Relaxed structures from a DFT study of Zn on Ga's site in Ga2O3 (C2/m)

They can include metastable forms and reference structures, such as a clean host or a free molecule. Learned potentials proposed many of the starting structures, and made any amorphous part.

A periodic cell (Ga67O102Zn, charge +1, net moment 2 μB), relaxed in HSE06:
170
Lattice="-3.3664 -4.563 -11.2802 -1.3865 -12.168 5.6401 -10.8923 6.084 -5.6401" pbc="T T T"
Ga -13.558 1.521 -15.261
O -13.101 -4.567 -13.496
O -13.094 -1.525 -13.486
O -13.094 1.526 -13.487
Ga -10.207 -3.05 -12.943
Ga -10.202 -0.021 -12.949
O -9.213 -1.533 -12.652
O -9.218 -4.565 -12.632
Ga -13.442 -6.088 -12.345
Ga -13.431 -3.05 -12.328
Ga -13.418 -0.002 -12.327
O -11.556 -6.097 -11.686
O -5.415 -4.564 -11.631
O -11.543 -3.051 -11.636
O -11.541 -0.002 -11.645
O -13.613 -7.619 -10.938
O -7.471 -6.084 -10.901
O -13.606 -4.56 -10.93
O -7.464 -3.045 -10.91
O -13.585 -1.528 -10.91
Ga -11.721 -7.594 -10.258
Ga -11.719 -4.576 -10.253
Ga -11.712 -10.645 -10.244
Ga -5.575 -6.085 -10.227
Ga -5.573 -3.045 -10.227
Ga -11.704 -1.523 -10.234
Ga -11.71 1.522 -10.23
O -9.813 -7.612 -9.862
O -3.656 -6.082 -9.912
O -9.811 -4.564 -9.861
O -9.795 -1.524 -9.908
O -9.79 1.52 -9.926
Ga -8.81 -9.129 -9.623
Ga -8.824 -6.088 -9.618
Ga -8.81 -3.045 -9.624
Ga -8.806 -0.004 -9.626
O -12.059 -6.086 -9.155
O -12.061 -12.16 -9.081
O -12.038 -9.113 -9.071
O -5.914 -7.602 -9.065
O -5.917 -4.568 -9.065
O -12.031 -3.056 -9.061
O -5.917 -1.525 -9.076
O -12.042 0.002 -9.074
O -12.003 3.064 -9.083
O -8.348 -12.17 -7.848
O -8.384 -9.113 -7.835
O -8.432 -6.087 -7.819
O -8.389 -3.059 -7.835
O -8.356 0.003 -7.85
Ga -5.452 -13.688 -7.296
Ga -5.442 -10.648 -7.297
Ga -11.65 -9.195 -7.299
Ga -5.407 -7.608 -7.305
Zn -11.769 -6.084 -7.325
Ga -5.416 -4.568 -7.304
Ga -11.655 -2.977 -7.288
Ga -5.457 -1.52 -7.302
Ga -11.594 0.02 -7.296
Ga -11.594 3.051 -7.294
O -4.461 -12.171 -7.017
O -10.604 -10.664 -7.011
O -4.447 -9.134 -7.013
O -4.434 -6.085 -7.009
O -4.464 -3.037 -7.012
O -10.609 -1.506 -7.004
O -10.603 1.533 -7.012
O -10.596 4.565 -7.027
O -10.62 -7.655 -6.829
O -10.625 -4.515 -6.819
Ga -8.685 -13.691 -6.685
Ga -8.68 -10.656 -6.685
Ga -8.597 -4.56 -6.651
Ga -2.565 -3.042 -6.684
Ga -8.688 -1.513 -6.688
Ga -8.693 1.527 -6.695
Ga -8.589 -7.614 -6.649
O -6.797 -13.692 -6.004
O -6.789 -10.648 -6.006
O -12.959 -9.131 -6.005
O -6.749 -7.604 -6.003
O -6.756 -4.57 -6.001
O -6.801 -1.523 -6.01
O -6.812 1.53 -6.011
O -13.046 -6.082 -5.923
O -8.846 -12.168 -5.28
O -8.812 -9.129 -5.274
O -8.794 -6.086 -5.277
O -2.702 -4.564 -5.271
O -8.819 -3.042 -5.275
O -2.751 -1.544 -5.261
O -8.855 -0.001 -5.282
O -8.854 3.047 -5.287
Ga -6.953 -12.174 -4.594
Ga -6.928 -9.142 -4.579
Ga -13.15 -7.586 -4.611
Ga -6.913 -6.086 -4.566
Ga -6.942 -3.035 -4.582
Ga -6.974 0.005 -4.598
Ga -6.976 3.046 -4.595
O -11.127 -7.611 -4.503
O -11.131 -4.557 -4.507
O -5.043 -15.213 -4.273
O -5.04 -12.172 -4.269
O -5.026 -9.131 -4.263
O -5.017 -6.088 -4.26
O -5.046 -3.052 -4.255
O -11.185 -1.516 -4.286
O -5.067 0.002 -4.26
O -11.187 1.528 -4.272
Ga -4.05 -13.692 -3.981
Ga -4.041 -10.657 -3.976
Ga -10.172 -9.144 -4.005
Ga -4.034 -7.613 -3.974
Ga -10.166 -6.083 -4.033
Ga -4.039 -4.562 -3.972
Ga -10.181 -3.02 -4.008
Ga -4.083 -1.518 -3.965
Ga -10.201 0.008 -3.986
Ga -10.193 3.045 -3.98
O -7.295 -10.654 -3.434
O -7.283 -7.608 -3.437
O -7.286 -4.564 -3.431
O -7.294 -1.52 -3.44
O -7.306 1.523 -3.436
O -9.792 -6.081 -2.253
O -3.604 -13.688 -2.201
O -3.606 -10.647 -2.194
O -9.76 -9.108 -2.229
O -3.589 -7.609 -2.196
O -3.585 -4.558 -2.197
O -9.764 -3.062 -2.236
O -3.601 -1.516 -2.196
O -3.599 1.519 -2.202
Ga -6.847 -10.646 -1.658
Ga -6.838 -7.599 -1.659
Ga -6.829 -4.56 -1.655
Ga -6.83 -1.522 -1.671
O -5.864 -12.167 -1.363
O -5.864 -9.123 -1.369
O -5.844 -6.082 -1.369
O -11.986 -4.561 -1.391
O -5.847 -3.041 -1.351
Ga -10.079 -7.6 -1.051
Ga -10.083 -4.562 -1.05
Ga -3.965 -12.168 -1.04
Ga -3.964 -9.125 -1.04
Ga -3.931 -6.083 -1.043
Ga -3.933 -3.039 -1.038
Ga -3.938 0.002 -1.038
O -2.076 -9.119 -0.359
O -8.197 -7.59 -0.381
O -2.046 -6.08 -0.359
O -8.19 -4.567 -0.373
O -2.045 -3.034 -0.36
O -4.146 -10.619 0.381
O -4.104 -7.599 0.373
O -10.238 -6.078 0.35
O -4.097 -4.559 0.371
Ga -2.266 -10.662 1.03
Ga -2.216 -7.601 1.054
Ga -2.208 -4.561 1.051
O -6.457 -9.112 1.375
O -6.437 -6.08 1.371
Ga -5.483 -10.637 1.673
Ga -5.453 -7.602 1.66
O -2.483 -12.167 2.227
O -2.501 -9.144 2.198
O -2.545 -6.082 2.21
Ga -2.085 -12.166 4.01

A periodic cell (Ga67O102Zn, net moment 1 μB), relaxed in HSE06:
170
Lattice="-3.3664 -4.563 -11.2802 -1.3865 -12.168 5.6401 -10.8923 6.084 -5.6401" pbc="T T T"
Ga -13.562 1.523 -15.27
O -13.112 -4.565 -13.48
O -13.113 -1.519 -13.478
O -13.109 1.529 -13.493
Ga -10.19 0.004 -12.96
Ga -10.194 -3.043 -12.948
O -9.22 -4.567 -12.638
O -9.221 -1.519 -12.636
Ga -13.445 -6.1 -12.348
Ga -13.446 -3.044 -12.325
Ga -13.452 0.016 -12.346
O -11.546 -6.092 -11.671
O -11.551 0.008 -11.673
O -5.411 -4.561 -11.644
O -11.538 -3.042 -11.645
O -13.598 -7.6 -10.921
O -7.468 -6.078 -10.912
O -13.583 -4.537 -10.888
O -7.465 -3.043 -10.91
O -13.585 -1.545 -10.889
Ga -11.683 -4.638 -10.32
Ga -11.685 -1.442 -10.321
Ga -11.714 -10.651 -10.241
Ga -11.715 -7.628 -10.227
Ga -5.571 -6.087 -10.234
Ga -5.571 -3.042 -10.228
Ga -11.718 1.55 -10.227
O -9.799 -7.603 -9.913
O -3.654 -6.085 -9.909
O -9.807 -4.553 -9.896
O -9.809 -1.53 -9.895
O -9.802 1.522 -9.914
Ga -8.805 -9.123 -9.62
Ga -8.807 -6.085 -9.61
Ga -8.793 -3.041 -9.605
Ga -8.812 0.004 -9.608
O -12.053 -12.17 -9.084
O -12.061 -9.136 -9.074
O -5.898 -7.611 -9.08
O -12.042 -6.091 -9.093
O -5.9 -4.566 -9.077
O -11.985 -3.04 -9.079
O -5.907 -1.522 -9.071
O -12.041 0.011 -9.094
O -12.056 3.061 -9.076
O -8.304 -6.103 -7.853
O -8.308 0.021 -7.851
O -8.366 -12.167 -7.837
O -8.347 -9.13 -7.845
O -8.312 -3.043 -7.846
Ga -5.45 -13.688 -7.271
Ga -5.454 -10.647 -7.298
Ga -11.594 -9.126 -7.3
Ga -5.457 -7.609 -7.303
Ga -11.582 -6.077 -7.306
Ga -5.456 -4.563 -7.299
Ga -5.451 -1.519 -7.297
Ga -11.58 -0.003 -7.307
Ga -11.59 3.051 -7.301
Zn -11.548 -3.041 -7.108
O -4.46 -12.163 -6.991
O -10.604 -10.645 -7.01
O -4.464 -9.127 -7.004
O -10.601 -7.615 -7.023
O -4.467 -6.087 -7.006
O -10.538 -4.632 -7.016
O -4.466 -3.043 -7.01
O -10.538 -1.45 -7.013
O -10.601 1.535 -7.022
O -10.602 4.571 -7.011
Ga -8.688 -13.688 -6.681
Ga -8.689 -10.645 -6.682
Ga -8.689 -7.607 -6.687
Ga -8.681 -4.574 -6.697
Ga -2.552 -3.034 -6.689
Ga -8.681 -1.511 -6.697
Ga -8.69 1.525 -6.688
O -6.803 -13.689 -5.988
O -6.799 -10.654 -6.003
O -12.941 -9.129 -6.005
O -6.793 -7.617 -6.001
O -12.937 -6.087 -6.01
O -6.795 -4.569 -6.002
O -6.796 -1.516 -6.003
O -6.791 1.532 -6.002
O -8.858 -12.172 -5.268
O -8.85 -9.132 -5.275
O -8.837 -6.106 -5.268
O -2.712 -4.569 -5.281
O -8.842 -3.045 -5.276
O -2.714 -1.525 -5.278
O -8.837 0.021 -5.266
O -8.849 3.047 -5.277
Ga -6.964 -12.169 -4.586
Ga -6.959 -9.127 -4.595
Ga -13.098 -7.587 -4.602
Ga -6.962 -6.09 -4.59
Ga -6.964 -3.046 -4.6
Ga -6.962 0.001 -4.597
Ga -6.959 3.04 -4.603
O -5.041 -15.207 -4.271
O -5.043 -12.17 -4.269
O -5.043 -9.128 -4.273
O -11.186 -7.604 -4.275
O -5.043 -6.085 -4.273
O -11.192 -4.56 -4.264
O -5.046 -3.043 -4.27
O -11.188 -1.526 -4.256
O -5.054 -0.006 -4.261
O -11.179 1.519 -4.269
Ga -4.05 -13.688 -3.981
Ga -4.066 -10.651 -3.973
Ga -10.197 -9.124 -3.982
Ga -4.068 -7.604 -3.973
Ga -10.199 -6.08 -3.993
Ga -4.057 -4.563 -3.981
Ga -10.192 -3.046 -3.992
Ga -4.057 -1.523 -3.981
Ga -10.195 -0.006 -3.987
Ga -10.193 3.04 -3.981
O -7.285 -10.645 -3.434
O -7.284 -7.611 -3.431
O -7.292 -4.566 -3.434
O -7.3 -1.524 -3.44
O -7.294 1.524 -3.434
O -3.597 -13.685 -2.206
O -3.578 -10.634 -2.206
O -9.736 -9.122 -2.208
O -3.578 -7.617 -2.207
O -9.738 -6.084 -2.214
O -3.596 -4.566 -2.207
O -9.736 -3.049 -2.212
O -3.606 -1.522 -2.203
O -3.616 1.519 -2.196
Ga -6.834 -10.646 -1.657
Ga -6.829 -7.609 -1.656
Ga -6.833 -4.569 -1.661
Ga -6.82 -1.529 -1.68
O -5.845 -12.167 -1.375
O -5.839 -9.128 -1.366
O -5.841 -6.086 -1.374
O -11.986 -4.562 -1.358
O -5.846 -3.048 -1.37
Ga -10.073 -7.603 -1.054
Ga -10.072 -4.569 -1.056
Ga -3.929 -12.161 -1.042
Ga -3.926 -9.125 -1.024
Ga -3.925 -6.088 -1.042
Ga -3.931 -3.046 -1.045
Ga -3.934 -0.003 -1.041
O -8.181 -7.602 -0.368
O -2.041 -6.078 -0.369
O -8.182 -4.564 -0.366
O -2.044 -3.035 -0.366
O -2.121 -9.124 -0.252
O -4.124 -10.673 0.371
O -4.122 -7.575 0.371
O -10.234 -6.083 0.358
O -4.095 -4.556 0.365
Ga -2.2 -4.571 1.039
Ga -2.227 -10.625 1.066
Ga -2.224 -7.622 1.065
O -6.436 -9.123 1.38
O -6.439 -6.075 1.376
Ga -5.457 -10.65 1.667
Ga -5.454 -7.598 1.667
O -2.547 -12.16 2.207
O -2.54 -6.085 2.208
O -2.58 -9.122 2.259
Ga -2.085 -12.163 3.98

A periodic cell (Ga67O102Zn, charge -1), relaxed in HSE06:
170
Lattice="-3.3664 -4.563 -11.2802 -1.3865 -12.168 5.6401 -10.8923 6.084 -5.6401" pbc="T T T"
Ga -13.557 1.519 -15.259
O -13.102 -4.566 -13.489
O -13.105 -1.523 -13.486
O -13.101 1.519 -13.484
Ga -10.21 -3.045 -12.941
Ga -10.209 -0.001 -12.94
O -9.215 -4.562 -12.658
O -9.226 -1.525 -12.648
Ga -13.438 -6.088 -12.331
Ga -13.45 -3.045 -12.329
Ga -13.449 -0.002 -12.326
O -11.549 -6.086 -11.654
O -11.559 -3.041 -11.65
O -5.405 -4.56 -11.646
O -11.558 -0.006 -11.645
O -13.596 -7.608 -10.923
O -7.459 -6.08 -10.922
O -13.607 -4.562 -10.922
O -7.465 -3.046 -10.909
O -13.612 -1.522 -10.917
Ga -11.715 -10.653 -10.238
Ga -11.702 -7.607 -10.23
Ga -5.572 -6.082 -10.226
Ga -11.717 -4.56 -10.241
Ga -5.561 -3.036 -10.238
Ga -11.719 -1.52 -10.237
Ga -11.717 1.522 -10.234
O -9.788 -7.605 -9.904
O -3.652 -6.084 -9.914
O -9.809 -4.555 -9.937
O -9.806 -1.522 -9.91
O -9.811 1.513 -9.901
Ga -8.806 -9.14 -9.613
Ga -8.807 -6.07 -9.615
Ga -8.815 -3.044 -9.614
Ga -8.811 -0.002 -9.624
O -12.057 -12.175 -9.076
O -12.066 -9.137 -9.09
O -5.893 -7.604 -9.07
O -12.065 -6.076 -9.091
O -5.879 -4.551 -9.083
O -12.058 -3.038 -9.079
O -5.894 -1.52 -9.075
O -12.06 0 -9.077
O -12.05 3.045 -9.074
O -8.277 -9.228 -7.89
O -8.277 -5.984 -7.893
O -8.361 -12.186 -7.836
O -8.359 -3.025 -7.843
O -8.357 0.002 -7.845
Ga -5.449 -13.69 -7.299
Ga -5.456 -10.65 -7.3
Ga -11.603 -9.125 -7.308
Ga -5.467 -7.605 -7.279
Ga -11.602 -6.086 -7.31
Ga -5.453 -4.561 -7.301
Ga -11.593 -3.042 -7.304
Ga -5.445 -1.519 -7.299
Ga -11.597 0 -7.304
Ga -11.592 3.042 -7.3
O -4.458 -12.172 -7.016
O -10.616 -10.65 -7.016
O -4.463 -9.131 -7.02
O -10.667 -7.606 -7.036
O -4.461 -6.081 -7.019
O -10.614 -4.562 -7.02
O -4.455 -3.039 -7.013
O -10.61 -1.518 -7.014
O -10.608 1.519 -7.01
O -10.605 4.561 -7.008
Ga -8.694 -13.689 -6.674
Ga -8.686 -10.634 -6.684
Zn -8.678 -7.605 -6.746
Ga -8.684 -4.577 -6.688
Ga -2.548 -3.044 -6.682
Ga -8.691 -1.521 -6.684
Ga -8.69 1.52 -6.688
O -6.79 -13.7 -6.002
O -6.776 -10.681 -5.994
O -12.947 -9.138 -5.998
O -12.944 -6.073 -5.997
O -6.775 -4.53 -5.998
O -6.79 -1.508 -6.006
O -6.794 1.521 -6.004
O -6.727 -7.606 -5.934
O -8.85 -12.196 -5.269
O -2.716 -4.565 -5.274
O -8.846 -3.017 -5.278
O -2.705 -1.518 -5.273
O -8.85 0.004 -5.277
O -8.852 3.037 -5.275
O -8.832 -9.233 -5.235
O -8.831 -5.979 -5.238
Ga -6.951 -12.162 -4.594
Ga -6.972 -9.116 -4.602
Ga -13.083 -7.606 -4.598
Ga -6.972 -6.094 -4.604
Ga -6.952 -3.047 -4.6
Ga -6.954 -0.002 -4.599
Ga -6.962 3.04 -4.595
O -5.029 -15.208 -4.271
O -5.029 -12.176 -4.265
O -11.17 -7.607 -4.267
O -5.045 -6.077 -4.252
O -11.193 -4.56 -4.263
O -5.034 -3.031 -4.267
O -11.18 -1.526 -4.275
O -5.039 0.004 -4.266
O -11.181 1.519 -4.275
O -5.043 -9.132 -4.25
Ga -4.038 -13.691 -3.977
Ga -4.054 -10.648 -3.976
Ga -10.184 -9.139 -3.991
Ga -4.068 -7.604 -3.98
Ga -10.181 -6.078 -3.992
Ga -4.06 -4.559 -3.976
Ga -10.19 -3.047 -3.988
Ga -4.046 -1.514 -3.977
Ga -10.197 -0.003 -3.983
Ga -10.197 3.04 -3.98
O -7.267 -10.656 -3.424
O -7.316 -7.605 -3.416
O -7.269 -4.552 -3.428
O -7.288 -1.52 -3.439
O -7.296 1.517 -3.437
O -3.587 -13.69 -2.2
O -3.597 -10.646 -2.198
O -9.751 -9.131 -2.202
O -3.6 -7.603 -2.202
O -9.747 -6.084 -2.204
O -3.594 -4.557 -2.203
O -9.736 -3.045 -2.211
O -3.592 -1.518 -2.202
O -3.601 1.521 -2.197
Ga -6.827 -10.647 -1.654
Ga -6.838 -7.603 -1.656
Ga -6.828 -4.561 -1.658
Ga -6.835 -1.522 -1.664
O -5.841 -12.169 -1.358
O -5.848 -9.122 -1.354
O -5.846 -6.084 -1.365
O -11.986 -4.564 -1.37
O -5.844 -3.037 -1.364
Ga -10.076 -7.607 -1.054
Ga -10.069 -4.564 -1.051
Ga -3.93 -12.168 -1.039
Ga -3.936 -9.122 -1.042
Ga -3.933 -6.08 -1.043
Ga -3.931 -3.039 -1.039
Ga -3.933 0 -1.039
O -2.046 -9.121 -0.364
O -8.188 -7.611 -0.364
O -2.045 -6.085 -0.367
O -8.18 -4.563 -0.37
O -2.041 -3.04 -0.36
O -4.099 -10.64 0.372
O -4.098 -7.603 0.373
O -10.237 -6.09 0.36
O -4.094 -4.562 0.359
Ga -2.206 -10.648 1.048
Ga -2.203 -7.609 1.044
Ga -2.209 -4.562 1.055
O -6.442 -6.093 1.35
O -6.435 -9.125 1.376
Ga -5.443 -10.641 1.668
Ga -5.445 -7.602 1.671
O -2.542 -12.172 2.206
O -2.544 -9.127 2.207
O -2.518 -6.094 2.199
Ga -2.081 -12.168 3.98

A periodic cell (Ga67O102Zn, charge +1, net moment 2 μB), relaxed in DD-r2SCAN (26.5% exact exchange):
170
Lattice="-3.3153 -4.5262 -11.2031 -1.3831 -12.0698 5.6015 -10.7797 6.0349 -5.6015" pbc="T T T"
Ga -13.396 1.51 -15.154
O -12.946 -4.53 -13.406
O -12.937 -1.512 -13.394
O -12.932 1.518 -13.391
Ga -10.091 -3.029 -12.857
Ga -10.085 -0.028 -12.861
O -9.101 -1.525 -12.566
O -9.108 -4.531 -12.543
Ga -13.295 -6.04 -12.264
Ga -13.283 -3.025 -12.246
Ga -13.266 0 -12.242
O -11.422 -6.047 -11.608
O -11.41 -3.027 -11.558
O -11.406 -0.003 -11.562
O -5.343 -4.528 -11.541
O -13.472 -7.56 -10.872
O -13.465 -4.521 -10.866
O -7.387 -6.036 -10.826
O -7.378 -3.021 -10.836
O -13.442 -1.513 -10.843
Ga -11.586 -10.565 -10.182
Ga -11.597 -7.537 -10.203
Ga -5.507 -6.034 -10.154
Ga -11.594 -4.538 -10.198
Ga -5.503 -3.02 -10.154
Ga -11.577 -1.507 -10.172
Ga -11.583 1.51 -10.155
O -9.683 1.511 -9.852
O -9.712 -7.551 -9.776
O -3.606 -6.032 -9.835
O -9.71 -4.526 -9.775
O -9.688 -1.51 -9.836
Ga -8.705 -9.056 -9.555
Ga -8.72 -6.039 -9.551
Ga -8.706 -3.019 -9.556
Ga -8.703 0 -9.558
O -11.956 -6.038 -9.116
O -11.937 -12.064 -9.018
O -11.929 -9.045 -9.022
O -5.85 -7.539 -9
O -5.854 -4.529 -8.997
O -11.924 -3.029 -9.015
O -5.855 -1.512 -9.011
O -11.922 0.001 -9.01
O -11.895 3.033 -9.014
O -8.251 -12.069 -7.791
O -8.279 -9.039 -7.781
O -8.317 -6.038 -7.768
O -8.284 -3.035 -7.781
O -8.258 -0.001 -7.794
Ga -11.558 -9.144 -7.268
Ga -5.343 -7.543 -7.254
Zn -11.713 -6.037 -7.302
Ga -5.351 -4.529 -7.253
Ga -11.565 -2.93 -7.259
Ga -5.399 -1.508 -7.251
Ga -5.395 -13.578 -7.244
Ga -5.387 -10.561 -7.245
Ga -11.478 0.025 -7.245
Ga -11.479 3.027 -7.242
O -4.408 -12.071 -6.971
O -10.493 -10.579 -6.969
O -4.392 -9.06 -6.967
O -4.374 -6.033 -6.962
O -4.404 -3.009 -6.964
O -10.5 -1.494 -6.964
O -10.488 1.522 -6.964
O -10.484 4.528 -6.974
O -10.506 -7.591 -6.88
O -10.511 -4.482 -6.874
Ga -8.589 -13.581 -6.636
Ga -8.589 -10.567 -6.635
Ga -8.479 -7.55 -6.604
Ga -8.486 -4.526 -6.606
Ga -2.525 -3.012 -6.63
Ga -8.598 -1.505 -6.64
Ga -8.596 1.514 -6.648
O -6.721 -13.58 -5.955
O -6.716 -10.557 -5.958
O -12.817 -9.054 -5.957
O -6.665 -7.54 -5.953
O -6.672 -4.536 -5.952
O -6.726 -1.516 -5.963
O -6.732 1.513 -5.964
O -12.904 -6.034 -5.868
O -8.72 -6.037 -5.252
O -8.766 -0.005 -5.25
O -8.762 3.02 -5.252
O -8.758 -12.066 -5.246
O -8.734 -9.042 -5.247
O -2.668 -4.527 -5.238
O -8.741 -3.032 -5.248
O -2.711 -1.532 -5.226
Ga -6.881 -12.076 -4.561
Ga -13 -7.524 -4.56
Ga -6.872 -3.012 -4.551
Ga -6.899 0.002 -4.569
Ga -6.901 3.018 -4.564
Ga -6.858 -9.069 -4.546
Ga -6.844 -6.038 -4.533
O -11.033 -7.546 -4.429
O -11.038 -4.525 -4.436
O -11.076 -1.507 -4.253
O -4.99 -15.089 -4.233
O -4.987 -12.074 -4.233
O -4.973 -9.06 -4.227
O -4.964 -6.042 -4.224
O -4.991 -3.028 -4.221
O -5.01 0 -4.226
O -11.076 1.515 -4.238
Ga -10.078 -9.056 -3.971
Ga -10.08 -6.033 -3.996
Ga -10.089 -3.011 -3.977
Ga -10.094 0.004 -3.959
Ga -10.084 3.02 -3.953
Ga -3.996 -13.58 -3.95
Ga -3.987 -10.573 -3.946
Ga -3.982 -7.554 -3.945
Ga -3.988 -4.527 -3.942
Ga -4.027 -1.509 -3.935
O -7.232 -10.568 -3.41
O -7.218 -7.548 -3.413
O -7.219 -4.529 -3.409
O -7.228 -1.51 -3.418
O -7.237 1.507 -3.413
O -3.548 -13.573 -2.181
O -3.551 -10.566 -2.176
O -9.65 -9.039 -2.209
O -3.536 -7.553 -2.179
O -9.677 -6.034 -2.23
O -3.539 -4.524 -2.18
O -9.657 -3.035 -2.219
O -3.557 -1.507 -2.176
O -3.555 1.506 -2.183
Ga -6.765 -1.512 -1.664
Ga -6.785 -10.562 -1.647
Ga -6.775 -7.541 -1.648
Ga -6.766 -4.527 -1.646
O -5.804 -12.069 -1.355
O -5.803 -9.052 -1.363
O -5.784 -6.036 -1.363
O -11.873 -4.525 -1.378
O -5.789 -3.02 -1.34
Ga -3.926 -12.07 -1.016
Ga -3.922 -9.056 -1.025
Ga -9.98 -7.539 -1.046
Ga -3.889 -6.037 -1.035
Ga -9.986 -4.528 -1.048
Ga -3.893 -3.017 -1.028
Ga -3.897 0.001 -1.027
O -2.048 -9.049 -0.351
O -8.113 -7.533 -0.371
O -2.023 -6.031 -0.351
O -8.107 -4.53 -0.369
O -2.024 -3.01 -0.348
O -10.145 -6.033 0.345
O -4.103 -10.535 0.377
O -4.067 -7.539 0.367
O -4.063 -4.522 0.366
Ga -2.228 -10.577 1.043
Ga -2.19 -4.523 1.046
Ga -2.199 -7.539 1.052
O -6.397 -9.042 1.37
O -6.381 -6.032 1.366
Ga -5.422 -10.554 1.665
Ga -5.398 -7.542 1.651
O -2.501 -12.07 2.224
O -2.503 -9.064 2.189
O -2.536 -6.03 2.198
Ga -2.08 -12.069 3.986

A periodic cell (Ga67O102Zn, net moment 1 μB), relaxed in DD-r2SCAN (26.5% exact exchange):
170
Lattice="-3.3153 -4.5262 -11.2031 -1.3831 -12.0698 5.6015 -10.7797 6.0349 -5.6015" pbc="T T T"
Ga -13.402 1.51 -15.165
O -12.956 -4.528 -13.388
O -12.956 -1.507 -13.385
O -12.954 1.516 -13.4
Ga -10.08 -3.018 -12.857
Ga -10.076 0.005 -12.872
O -9.109 -4.53 -12.552
O -9.11 -1.506 -12.55
Ga -13.295 -6.05 -12.262
Ga -13.302 0.016 -12.26
Ga -13.296 -3.019 -12.241
O -11.414 -6.045 -11.588
O -5.337 -4.524 -11.56
O -11.407 -3.017 -11.558
O -11.418 0.01 -11.589
O -13.453 -7.539 -10.85
O -7.381 -6.029 -10.84
O -13.438 -4.502 -10.817
O -7.379 -3.019 -10.838
O -13.44 -1.532 -10.819
Ga -11.556 -4.604 -10.25
Ga -11.558 -1.428 -10.251
Ga -11.586 -10.564 -10.171
Ga -11.587 -7.567 -10.158
Ga -5.502 -6.038 -10.164
Ga -5.502 -3.018 -10.159
Ga -11.591 1.538 -10.158
O -9.691 -7.54 -9.842
O -3.604 -6.036 -9.838
O -9.7 -4.515 -9.823
O -9.702 -1.519 -9.822
O -9.694 1.509 -9.843
Ga -8.7 -9.049 -9.553
Ga -8.702 -6.035 -9.542
Ga -8.688 -3.016 -9.537
Ga -8.707 0.003 -9.54
O -11.931 -12.071 -9.021
O -11.94 -9.062 -9.012
O -5.834 -7.55 -9.018
O -11.921 -6.042 -9.031
O -5.836 -4.529 -9.014
O -11.861 -3.015 -9.011
O -5.843 -1.51 -9.008
O -11.92 0.011 -9.031
O -11.934 3.036 -9.013
O -8.266 -12.068 -7.783
O -8.246 -9.055 -7.791
O -8.2 -6.054 -7.798
O -8.208 -3.018 -7.791
O -8.204 0.021 -7.797
Ga -5.399 -7.547 -7.253
Ga -11.465 -6.026 -7.257
Ga -11.463 -0.005 -7.257
Ga -11.473 3.025 -7.251
Ga -5.391 -13.577 -7.221
Ga -5.395 -10.561 -7.249
Ga -11.476 -9.051 -7.25
Ga -5.395 -4.527 -7.249
Ga -5.391 -1.507 -7.247
O -10.489 -10.557 -6.965
O -4.407 -9.053 -6.958
O -10.486 -7.551 -6.977
O -4.41 -6.039 -6.96
O -10.419 -4.597 -6.971
Zn -11.421 -3.016 -7.045
O -4.408 -3.018 -6.964
O -10.419 -1.435 -6.968
O -10.487 1.522 -6.977
O -10.487 4.533 -6.965
O -4.404 -12.065 -6.946
Ga -8.593 -13.577 -6.634
Ga -8.594 -10.559 -6.635
Ga -8.593 -7.545 -6.64
Ga -8.582 -4.537 -6.649
Ga -2.514 -3.009 -6.643
Ga -8.581 -1.499 -6.65
Ga -8.594 1.512 -6.64
O -6.722 -10.568 -5.957
O -12.805 -9.054 -5.96
O -6.715 -7.555 -5.955
O -12.802 -6.037 -5.964
O -6.716 -4.532 -5.955
O -6.716 -1.504 -5.957
O -6.713 1.52 -5.956
O -6.726 -13.578 -5.944
O -8.768 -12.074 -5.234
O -8.76 -9.058 -5.242
O -8.745 -6.058 -5.234
O -2.679 -4.531 -5.249
O -8.751 -3.02 -5.242
O -2.681 -1.512 -5.245
O -8.745 0.022 -5.232
O -8.758 3.022 -5.244
Ga -6.893 -12.071 -4.555
Ga -6.887 -9.053 -4.564
Ga -12.968 -7.526 -4.571
Ga -6.889 -6.04 -4.558
Ga -6.89 -3.021 -4.567
Ga -6.889 0.002 -4.564
Ga -6.886 3.016 -4.571
O -4.988 -15.084 -4.24
O -4.99 -12.074 -4.238
O -4.99 -9.055 -4.242
O -11.075 -7.543 -4.242
O -4.99 -6.034 -4.24
O -11.081 -4.523 -4.232
O -4.992 -3.018 -4.237
O -11.077 -1.514 -4.224
O -5 -0.005 -4.228
O -11.067 1.506 -4.237
Ga -4 -13.579 -3.953
Ga -10.089 -9.051 -3.953
Ga -10.091 -6.031 -3.965
Ga -4.006 -4.525 -3.952
Ga -10.083 -3.021 -3.963
Ga -4.005 -1.509 -3.953
Ga -10.086 -0.007 -3.959
Ga -10.084 3.015 -3.953
Ga -4.018 -10.566 -3.947
Ga -4.019 -7.541 -3.946
O -7.217 -10.559 -3.41
O -7.216 -7.55 -3.406
O -7.225 -4.529 -3.409
O -7.232 -1.511 -3.416
O -7.226 1.513 -3.408
O -3.551 -13.574 -2.191
O -3.531 -10.548 -2.194
O -9.632 -9.048 -2.193
O -3.531 -7.556 -2.194
O -9.634 -6.035 -2.199
O -3.549 -4.529 -2.192
O -9.632 -3.025 -2.197
O -3.56 -1.509 -2.187
O -3.571 1.507 -2.181
Ga -6.757 -1.518 -1.668
Ga -6.771 -10.56 -1.646
Ga -6.765 -7.548 -1.644
Ga -6.77 -4.533 -1.649
O -5.784 -12.069 -1.369
O -5.778 -9.054 -1.359
O -5.781 -6.038 -1.368
O -11.868 -4.526 -1.352
O -5.785 -3.024 -1.362
Ga -3.888 -12.062 -1.035
Ga -3.885 -9.052 -1.018
Ga -9.974 -7.542 -1.046
Ga -3.883 -6.039 -1.034
Ga -9.973 -4.532 -1.048
Ga -3.89 -3.022 -1.037
Ga -3.893 -0.003 -1.032
O -8.099 -7.541 -0.362
O -2.018 -6.03 -0.362
O -8.101 -4.527 -0.36
O -2.021 -3.011 -0.359
O -2.1 -9.05 -0.245
O -4.088 -10.587 0.365
O -4.086 -7.513 0.364
O -10.14 -6.034 0.352
O -4.059 -4.519 0.359
Ga -2.182 -4.534 1.031
Ga -2.21 -10.54 1.059
Ga -2.207 -7.559 1.058
O -6.379 -9.048 1.374
O -6.382 -6.025 1.369
Ga -5.402 -10.563 1.657
Ga -5.399 -7.536 1.656
O -2.535 -12.063 2.193
O -2.569 -9.049 2.244
O -2.528 -6.036 2.193
Ga -2.077 -12.065 3.953
